Relaxed surfaces of CePt2B (P6222)

Miller indices refer to the conventional cell with roughly a = 5.5 Å, c = 7.9 Å. A slab's termination, or an adsorbate's site, needn't be the most stable one. Unless it was free, the lattice is the bulk crystal's, which may come from another functional.

A (10-11) slab (9 B, 9 Ce and 18 Pt atoms, net moment 9.2 μB), relaxed in r2SCAN with the first 12 atoms held:
36
Lattice="5.4812 0 0 2.7406 9.2786 0 0 0 27.1362" pbc="T T F"
Pt 1.48 4.794 11.923
Ce 6.852 7.919 11.869
Pt 2.741 1.394 12.439
B 4.111 9.061 12.548
Pt 4.001 4.049 13.174
B 5.481 5.563 13.228
Pt 4.001 7.077 13.283
B 4.111 2.066 13.908
Pt 5.481 0.454 14.017
Pt 6.962 6.333 14.533
Ce 1.37 3.207 14.588
Ce 5.481 8.988 15.268
Ce 1.339 1.083 7.781
Pt 4.624 7.624 8.136
B 4.194 2.127 8.63
Pt 5.485 3.704 8.553
B 2.788 7.976 9.021
Pt 4.023 0.163 9.068
Pt 6.868 6.425 9.138
B 1.481 4.478 9.814
Pt 2.715 2.782 9.961
Ce 4.144 5.657 10.346
Pt 4.143 8.876 10.497
Ce 5.481 2.144 11.236
Ce 4.15 5.481 15.926
Pt 4.17 2.311 15.999
B 6.874 6.586 16.622
Pt 2.726 8.262 16.645
Pt 1.258 1.66 17.356
B 2.732 3.176 17.361
Pt 6.758 4.678 17.485
B 4.202 8.984 17.991
Pt 5.545 7.438 18.069
Pt 4.315 4.038 18.409
Ce 4.045 0.981 18.678
Ce 2.869 6.488 19.172

A (10-10) slab (9 B, 9 Ce and 18 Pt atoms, net moment 9.1 μB), relaxed in r2SCAN with the first 14 atoms held:
36
Lattice="5.4812 0 0 0 7.9724 0 0 0 29.8206" pbc="T T F"
Pt 4.221 0 12.537
Pt 1.26 2.657 12.537
B 2.741 1.329 13.264
Ce 2.741 5.315 13.264
Pt 1.26 0 13.992
Pt 4.221 2.657 13.992
Pt 0 5.315 14.72
Ce 4.111 0 15.638
Ce 1.37 2.657 15.638
B 4.111 3.986 15.638
B 1.37 6.644 15.638
Pt 2.741 5.315 16.556
Pt 1.48 0 17.284
Pt 4.001 2.657 17.284
Pt 1.552 7.826 8.138
Ce 0.046 5.363 8.542
B 0.07 1.146 8.625
Pt 1.229 2.74 9.185
Pt 4.018 7.899 9.166
Pt 2.774 5.272 10.023
Ce 4.055 2.621 10.766
B 1.361 3.956 10.879
B 4.126 6.684 10.877
Ce 1.415 7.962 10.926
Pt 0.007 5.323 11.77
B 5.449 1.293 18.032
Ce 0.008 5.295 17.98
Pt 1.526 2.579 18.638
Pt 3.876 0.125 18.859
Pt 2.718 5.26 19.413
B 4.057 6.643 20.25
B 1.333 3.88 20.255
Ce 4.07 2.676 20.511
Ce 1.279 7.933 20.497
Pt 5.435 5.315 20.964
Pt 1.359 2.581 21.812

A (11-21) slab (24 B, 24 Ce and 48 Pt atoms, net moment 25.2 μB), relaxed in r2SCAN with the first 42 atoms held:
96
Lattice="9.6749 0 0 0.3589 16.545 0 0 0 25.947" pbc="T T F"
Pt 9.598 0.792 11.142
Pt 4.94 9.064 11.142
Ce 6.43 6.345 11.246
Ce 1.772 14.617 11.246
Pt 7.921 3.625 11.35
Pt 3.263 11.897 11.35
Pt 5.731 1.557 11.678
Pt 4.303 4.093 11.678
Ce 2.688 6.961 11.678
Pt 1.073 9.829 11.678
Pt 9.32 12.365 11.678
Ce 7.705 15.234 11.678
Pt 2.827 0.757 12.005
Pt 7.844 9.029 12.005
Ce 1.274 3.441 12.11
Ce 6.291 11.714 12.11
Pt 9.397 6.126 12.214
Pt 4.739 14.398 12.214
B 9.715 8.194 12.542
B 5.057 16.467 12.542
B 0.956 0.538 12.973
B 5.973 8.811 12.973
B 4.559 5.291 13.405
B 9.576 13.563 13.405
Pt 6.493 4.491 13.733
Pt 1.835 12.763 13.733
Ce 7.983 1.771 13.837
Ce 3.325 10.044 13.837
Pt 4.815 7.324 13.942
Pt 9.832 15.597 13.942
Ce 4.241 2.388 14.269
Pt 2.626 5.256 14.269
Pt 1.198 7.792 14.269
Ce 9.257 10.66 14.269
Pt 7.642 13.528 14.269
Pt 6.215 16.064 14.269
Pt 9.397 4.456 14.597
Pt 4.739 12.728 14.597
Ce 7.844 7.141 14.701
Ce 3.186 15.413 14.701
Pt 1.274 1.553 14.805
Pt 6.291 9.825 14.805
B 6.048 6.238 8.409
B 1.332 14.269 8.353
Ce 9.496 2.752 8.626
Ce 4.912 10.779 8.632
Pt 1.041 16.289 8.627
Pt 7.897 5.406 8.682
Pt 3.186 13.506 8.71
B 2.075 1.038 8.91
Ce 5.755 3.248 8.979
Pt 4.119 6.235 9.039
Pt 6.487 8.162 8.982
Ce 1.014 11.438 9.025
Pt 7.507 0.412 9.109
Pt 2.716 8.688 9.123
Pt 9.033 14.235 9.057
Ce 9.457 7.905 9.43
Pt 6.283 13.34 9.4
Ce 4.86 16.051 9.355
Pt 1.296 5.231 9.463
Pt 7.797 10.535 9.735
Pt 3.148 2.393 9.812
B 3.236 4.563 9.854
B 8.149 12.579 9.917
B 9.112 5.073 10.399
B 4.467 13.328 10.4
B 7.645 1.592 10.773
B 2.996 9.863 10.784
B 1.606 3.63 15.155
B 6.616 11.908 15.176
B 7.547 4.16 15.539
B 2.891 12.484 15.562
B 1.517 8.964 16.005
B 6.1 0.649 16.09
Pt 3.317 7.839 16.138
Pt 8.433 16.401 16.192
Pt 6.582 2.626 16.548
Pt 1.82 10.951 16.473
Ce 9.911 13.624 16.514
Ce 5.053 5.246 16.614
Pt 2.773 3.221 16.799
Pt 4.189 0.789 16.877
Pt 9.347 8.993 16.911
Pt 7.65 11.439 16.869
Ce 6.209 14.441 16.919
Pt 1.541 16.263 16.925
Ce 1.22 6.074 16.971
B 4.907 8.092 17.22
Ce 9.476 2.429 17.296
Pt 8.012 5.325 17.26
Ce 4.67 10.958 17.337
Pt 3.235 13.725 17.258
Pt 6.733 8.64 17.375
B 3.457 15.746 17.506
B 8.289 7.317 17.602

A (11-20) slab (12 B, 12 Ce and 24 Pt atoms, net moment 10.4 μB), relaxed in r2SCAN with the first 24 atoms held:
48
Lattice="7.9724 0 0 0 9.4937 0 0 0 25.2822" pbc="T T F"
Pt 5.315 4.019 10.531
Pt 2.657 5.474 10.531
Ce 2.657 2.373 10.641
B 6.644 2.373 10.641
B 1.329 7.12 10.641
Ce 5.315 7.12 10.641
Pt 5.315 0.728 10.751
Pt 2.657 8.766 10.751
Pt 0 1.455 12.011
Ce 0 4.747 12.011
B 3.986 4.747 12.011
Pt 0 8.039 12.011
Pt 2.657 0.728 13.271
Pt 5.315 8.766 13.271
B 1.329 2.373 13.381
Ce 5.315 2.373 13.381
Ce 2.657 7.12 13.381
B 6.644 7.12 13.381
Pt 2.657 4.019 13.491
Pt 5.315 5.474 13.491
Ce 0 0 14.752
B 3.986 0 14.752
Pt 0 3.292 14.752
Pt 0 6.202 14.752
Pt 2.681 0.87 7.897
Ce 5.318 2.397 7.878
Ce 2.654 7.097 7.878
Pt 5.291 8.624 7.897
B 1.35 2.446 8.034
B 6.622 7.048 8.034
Pt 2.773 3.927 8.237
Pt 5.2 5.566 8.237
Pt 7.831 3.314 9.093
Pt 0.142 6.18 9.093
Ce 0 0 9.204
B 3.986 0 9.275
Pt 5.664 4.233 16.025
Pt 2.309 5.261 16.025
Pt 5.25 0.86 16.171
Ce 2.653 2.197 16.219
B 6.712 2.348 16.162
B 1.26 7.146 16.162
Ce 5.32 7.297 16.219
Pt 2.723 8.633 16.171
B 3.986 4.747 16.836
Pt 0.085 1.374 17.33
Pt 7.887 8.119 17.33
Ce 0 4.747 17.565

A (0001) slab (12 B, 12 Ce and 24 Pt atoms, net moment 12.3 μB), relaxed in r2SCAN:
48
Lattice="5.4812 0 0 0 9.4937 0 0 0 31.5249" pbc="T T F"
B 2.741 0 8.58
Ce 3.853 2.59 8.939
Ce 1.628 6.904 8.939
Pt 0.993 3.826 9.073
Pt 4.489 5.667 9.073
Pt 1.094 0.743 9.248
Pt 4.387 8.751 9.248
B 1.386 2.403 10.512
B 4.095 7.09 10.512
Ce 2.741 0 11.697
Ce 0 4.747 11.735
Pt 5.432 1.49 11.787
Pt 2.77 3.3 11.791
Pt 2.711 6.193 11.791
Pt 0.049 8.004 11.787
B 4.11 2.393 13.139
B 1.371 7.101 13.139
Pt 4.216 0.727 14.426
Ce 1.356 2.366 14.428
Ce 4.125 7.127 14.428
Pt 1.265 8.767 14.426
Pt 3.991 4.033 14.455
Pt 1.49 5.461 14.455
B 2.741 0 15.75
B 0 4.747 15.775
Pt 1.251 0.714 17.07
Ce 4.097 2.38 17.097
Pt 1.475 4.02 17.099
Pt 4.006 5.474 17.099
Ce 1.384 7.113 17.097
Pt 4.231 8.78 17.07
B 1.369 2.354 18.386
B 4.112 7.139 18.386
Pt 0.03 1.446 19.734
Pt 2.691 3.257 19.737
Pt 2.79 6.237 19.737
Pt 5.452 8.047 19.734
Ce 2.741 0 19.79
Ce 0 4.747 19.828
B 4.127 2.343 21.012
B 1.354 7.15 21.012
Pt 3.835 4.004 22.277
Pt 1.646 5.489 22.277
Pt 3.733 0.92 22.452
Pt 1.748 8.573 22.452
Ce 1.113 2.157 22.586
Ce 4.368 7.337 22.586
B 0 4.747 22.945

A (20-21) slab (15 B, 15 Ce and 30 Pt atoms, net moment 15.5 μB), relaxed in r2SCAN with the first 23 atoms held:
60
Lattice="5.4812 0 0 2.7406 16.6365 0 0 0 27.0148" pbc="T T F"
Pt 1.48 8.626 11.459
Ce 5.481 11.381 11.52
Pt 6.962 14.135 11.581
B 4.111 4.336 11.899
Pt 1.26 0.046 12.34
Ce 1.37 5.609 12.279
Pt 5.481 2.8 12.4
B 5.481 15.201 12.658
Pt 2.741 10.965 12.915
Ce 4.111 8.156 13.037
Pt 4.001 13.72 12.976
B 6.852 9.43 13.416
Pt 6.962 16.267 13.734
Ce 2.741 2.385 13.795
Pt 4.221 5.14 13.856
B 4.111 11.977 14.174
Pt 6.741 7.687 14.614
Ce 6.852 13.25 14.553
Pt 5.481 10.441 14.675
B 2.741 6.206 14.933
Pt 5.481 1.97 15.19
Pt 1.26 4.725 15.251
Ce 4.111 15.797 15.312
Pt 3.924 1.567 8.194
B 5.345 0.156 8.305
Ce 6.814 9.313 8.528
Pt 5.552 12.121 8.633
Pt 6.969 15.07 8.553
B 4.198 10.649 9.024
Pt 1.448 1.125 9.134
Ce 5.482 3.836 9.191
Pt 1.618 6.453 9.499
B 6.953 13.311 9.647
Ce 4.165 14.629 9.796
Pt 3.995 8.904 10.021
Pt 2.724 11.673 10.111
B 5.504 7.467 10.322
Pt 4.02 6.016 10.648
Pt 2.705 3.339 10.668
Ce 4.052 0.52 10.788
B 1.342 1.776 11.125
B 4.166 0.38 15.697
Pt 4.282 7.192 16.034
Ce 2.691 10.103 16.022
Pt 4.15 12.76 16.136
B 1.411 2.975 16.409
Pt 2.783 1.459 16.886
Ce 4.077 4.285 16.918
Pt 6.763 15.41 17.007
B 2.764 13.96 17.276
Pt 5.432 9.791 17.49
Pt 6.69 12.557 17.59
Ce 1.395 6.931 17.661
B 4.117 8.17 17.791
Pt 4.34 15.034 18.103
Pt 1.201 3.886 18.224
Ce 5.58 0.939 18.295
B 6.922 10.811 18.591
Pt 2.88 9.42 18.89
Ce 4.073 12.171 19.082

A (11-22) slab (15 B, 15 Ce and 30 Pt atoms, net moment 11.3 μB), relaxed in r2SCAN:
60
Lattice="9.4937 0 0 0 9.6749 0 0 0 25.5476" pbc="T T F"
Ce 7.259 3.648 7.887
Pt 0.684 3.717 8.087
Ce 4.666 6.596 8.134
B 2.268 8.44 8.067
B 9.491 1.78 8.338
Pt 8.048 6.486 8.275
Pt 1.35 6.635 8.259
Pt 4.265 3.856 8.474
Ce 7.16 9.407 8.548
B 2.391 4.884 8.597
Pt 3.948 9.501 8.553
Pt 0.663 9.547 8.733
Pt 5.612 1.961 9.986
Ce 2.462 2.069 9.961
B 7.12 6.839 10.07
Pt 8.712 1.893 10.304
Pt 6.207 4.974 10.43
B 4.828 0.076 10.453
Ce 0.026 5.025 10.575
Pt 3.276 5.183 10.648
Pt 8.663 8.092 10.82
B 7.122 3.138 10.904
Pt 5.417 7.787 10.913
Ce 2.29 7.963 10.915
Pt 0.706 0.557 12.239
Pt 4.019 0.348 12.38
Ce 7.087 0.475 12.443
B 2.388 5.38 12.528
Pt 1.54 3.464 12.774
Ce 4.751 3.464 12.774
Pt 8.041 3.464 12.774
B 9.484 8.302 12.774
B 2.388 1.548 13.02
Ce 7.087 6.454 13.105
Pt 4.019 6.581 13.167
Pt 0.706 6.372 13.308
B 7.122 3.791 14.644
Ce 2.29 8.641 14.632
Pt 5.417 8.816 14.635
Pt 8.663 8.512 14.728
Pt 3.276 1.745 14.899
Ce 0.026 1.904 14.973
Pt 6.207 1.954 15.118
B 4.828 6.852 15.094
Pt 8.712 5.035 15.244
B 7.12 0.09 15.478
Ce 2.462 4.86 15.587
Pt 5.612 4.967 15.562
Pt 0.663 7.056 16.815
B 2.391 2.044 16.95
Pt 3.948 7.103 16.994
Ce 7.16 7.196 17
Pt 4.265 3.072 17.073
B 9.491 5.149 17.21
Pt 1.35 0.293 17.288
Pt 8.048 0.443 17.273
Ce 4.666 0.333 17.413
Pt 0.684 3.211 17.461
B 2.268 8.164 17.48
Ce 7.259 3.28 17.661

A (10-12) slab (12 B, 12 Ce and 24 Pt atoms, net moment 8.1 μB), relaxed in r2SCAN:
48
Lattice="5.4812 0 0 0 12.3972 0 0 0 27.8723" pbc="T T F"
Pt 3.723 1.017 7.851
Ce 1.221 12.239 8.632
B 4.328 6.184 9.018
Pt 4.205 8.199 9.019
Ce 2.895 3.445 9.126
Pt 0.097 4.581 9.147
B 5.43 9.736 9.623
B 4.099 0.729 9.824
Ce 1.484 7.072 9.783
Pt 3.877 11.034 9.877
Pt 0.166 2.116 10.202
Pt 1.501 10.06 10.847
Pt 4.218 5.791 11.162
Pt 2.704 0.839 11.401
B 1.469 2.47 11.818
Pt 1.365 4.565 11.825
Ce 4.054 8.666 11.944
Ce 5.407 12.163 12.366
B 2.696 6.031 12.552
Ce 4.161 3.339 12.853
B 1.324 9.499 12.917
Pt 1.179 7.403 12.98
Pt 2.665 11.07 13.369
Pt 1.48 2.011 13.866
Pt 4.221 6.317 14.006
Pt 5.405 9.654 14.503
Pt 3.92 0.925 14.892
Ce 1.42 4.989 15.019
B 4.064 11.226 14.955
B 5.436 2.297 15.32
Ce 2.666 8.562 15.507
Ce 1.313 12.059 15.928
Pt 4.105 3.762 16.048
B 4.209 5.858 16.054
Pt 5.444 7.489 16.472
Pt 1.477 2.537 16.71
Pt 4.241 10.665 17.026
Pt 2.907 6.212 17.67
B 1.359 7.599 18.049
Pt 1.136 9.691 17.995
Ce 4.225 1.256 18.089
B 2.689 10.989 18.249
Pt 2.838 3.747 18.725
Ce 0.154 4.883 18.747
Pt 1.465 0.128 18.854
B 1.588 2.144 18.854
Ce 3.962 8.486 19.24
Pt 0.982 7.311 20.021

A (21-30) slab (18 B, 18 Ce and 36 Pt atoms, net moment 18 μB), relaxed in r2SCAN with the first 27 atoms held:
72
Lattice="7.9724 0 0 0 14.5019 0 0 0 26.0699" pbc="T T F"
Pt 0 4.786 10.959
Pt 5.315 11.871 11.103
Pt 2.657 10.442 11.378
Ce 0 1.554 11.581
B 3.986 1.554 11.581
B 1.329 8.805 11.581
Ce 5.315 8.805 11.581
Pt 2.657 7.168 11.784
Pt 5.315 5.739 12.059
Pt 0 12.823 12.203
Ce 2.657 4.143 12.478
B 6.644 4.143 12.478
Pt 0 9.965 12.753
Pt 5.315 2.548 12.897
Pt 2.657 1.119 13.172
Ce 0 6.733 13.375
B 3.986 6.733 13.375
B 1.329 13.984 13.375
Ce 5.315 13.984 13.375
Pt 2.657 12.347 13.578
Pt 5.315 10.918 13.853
Pt 0 3.501 13.997
Ce 2.657 9.323 14.272
B 6.644 9.323 14.272
Pt 0 0.643 14.547
Pt 5.315 7.727 14.692
Pt 2.657 6.298 14.967
Ce 0.018 5.254 7.94
Ce 5.331 12.965 8.023
B 1.372 13.05 8.116
Pt 2.817 14.481 8.182
Pt 2.716 11.496 8.255
Pt 5.401 9.864 8.635
Pt 7.861 2.395 8.817
B 4.06 5.823 8.768
Ce 2.81 8.453 8.8
B 6.753 8.366 8.992
Pt 7.844 14.104 8.983
Pt 5.801 6.504 9.281
Pt 2.327 5.462 9.567
Ce 0.062 10.861 9.748
Ce 5.252 3.437 9.765
B 1.327 3.545 9.813
B 3.976 10.902 9.812
Pt 2.691 1.991 9.98
Pt 0.288 7.604 10.138
Pt 5.306 0.473 10.309
B 6.723 13.434 10.637
Ce 2.651 13.49 10.764
Ce 5.327 4.703 15.106
B 1.272 4.676 15.234
B 3.971 11.866 15.177
Ce 7.962 11.911 15.194
Pt 2.487 2.929 15.459
Pt 5.253 1.605 15.612
Pt 7.898 8.649 15.859
B 6.615 0.027 16.048
Ce 2.648 14.374 16.204
Pt 5.252 12.961 16.389
Pt 0.138 5.947 16.491
Pt 2.804 11.22 16.749
B 3.941 2.717 16.835
Pt 2.722 8.281 16.936
Ce 7.818 2.539 17.027
B 1.262 9.781 17.018
Ce 5.418 9.833 17.098
Pt 5.226 6.741 17.226
Pt 0.026 13.885 17.385
B 6.648 5.323 17.705
Ce 2.679 5.406 17.818
Pt 0.032 11.197 17.838
Pt 5.245 3.831 17.95

A (20-23) slab (18 B, 18 Ce and 36 Pt atoms, net moment 18.6 μB), relaxed in r2SCAN with the first 27 atoms held:
72
Lattice="5.4812 0 0 2.7406 21.3784 0 0 0 27.2866" pbc="T T F"
Ce 5.481 0.802 11.873
Ce 4.111 4.365 11.873
Ce 6.852 18.617 11.873
Pt 4.221 7.444 12.416
Pt 4.001 14.57 12.416
Pt 5.481 10.88 12.558
B 4.111 12.482 12.758
B 5.481 16.045 12.758
B 4.111 19.608 12.758
Pt 5.481 21.211 12.958
Pt 1.48 3.269 13.101
Pt 4.001 17.521 13.101
Ce 1.37 6.347 13.643
Ce 2.741 9.91 13.643
Ce 6.852 13.473 13.643
Pt 4.001 2.3 14.186
Pt 6.962 16.552 14.186
Pt 2.741 19.988 14.328
B 4.111 0.212 14.528
B 5.481 3.775 14.528
B 4.111 7.338 14.528
Pt 5.481 8.941 14.729
Pt 4.001 5.251 14.871
Pt 4.221 12.377 14.871
Ce 1.37 1.203 15.413
Ce 4.111 15.455 15.413
Ce 5.481 19.018 15.413
Pt 4.708 19.01 8.162
Ce 1.335 0.363 8.27
Ce 2.836 4.054 8.502
Pt 6.947 17.686 8.992
B 2.878 19.227 9.097
B 4.196 1.361 9.207
B 7.154 15.7 9.289
Pt 5.512 2.92 9.416
Pt 6.846 20.685 9.355
Pt 2.851 14.055 9.582
Pt 4.318 6.256 9.706
Ce 4.265 16.645 9.946
Ce 4.014 9.297 10.056
Ce 5.636 13.027 10.091
Pt 1.26 5.462 10.533
Pt 2.721 1.79 10.668
Pt 4.193 19.832 10.713
B 2.747 6.89 10.924
B 1.377 3.423 11.003
B 1.41 10.388 11.059
Pt 1.252 8.348 11.23
Pt 2.836 11.857 11.156
Pt 6.976 15.569 11.429
Pt 1.494 4.238 15.868
Pt 2.813 7.932 16.111
Pt 6.764 11.466 16.091
B 1.412 9.427 16.228
B 6.951 16.492 16.328
B 2.752 12.953 16.4
Pt 2.728 18.164 16.503
Pt 6.801 14.458 16.568
Pt 6.921 21.373 16.576
Ce 5.639 6.779 17.207
Ce 4.025 10.487 17.245
Ce 4.279 3.153 17.365
Pt 4.518 13.273 17.417
Pt 2.86 5.754 17.713
Pt 5.415 16.914 17.678
Pt 4.135 20.559 17.925
B 1.697 4.111 18.016
B 4.204 18.536 17.954
B 2.92 0.578 18.26
Pt 1.492 2.123 18.299
Ce 6.882 19.316 18.946
Pt 4.763 0.708 19.138
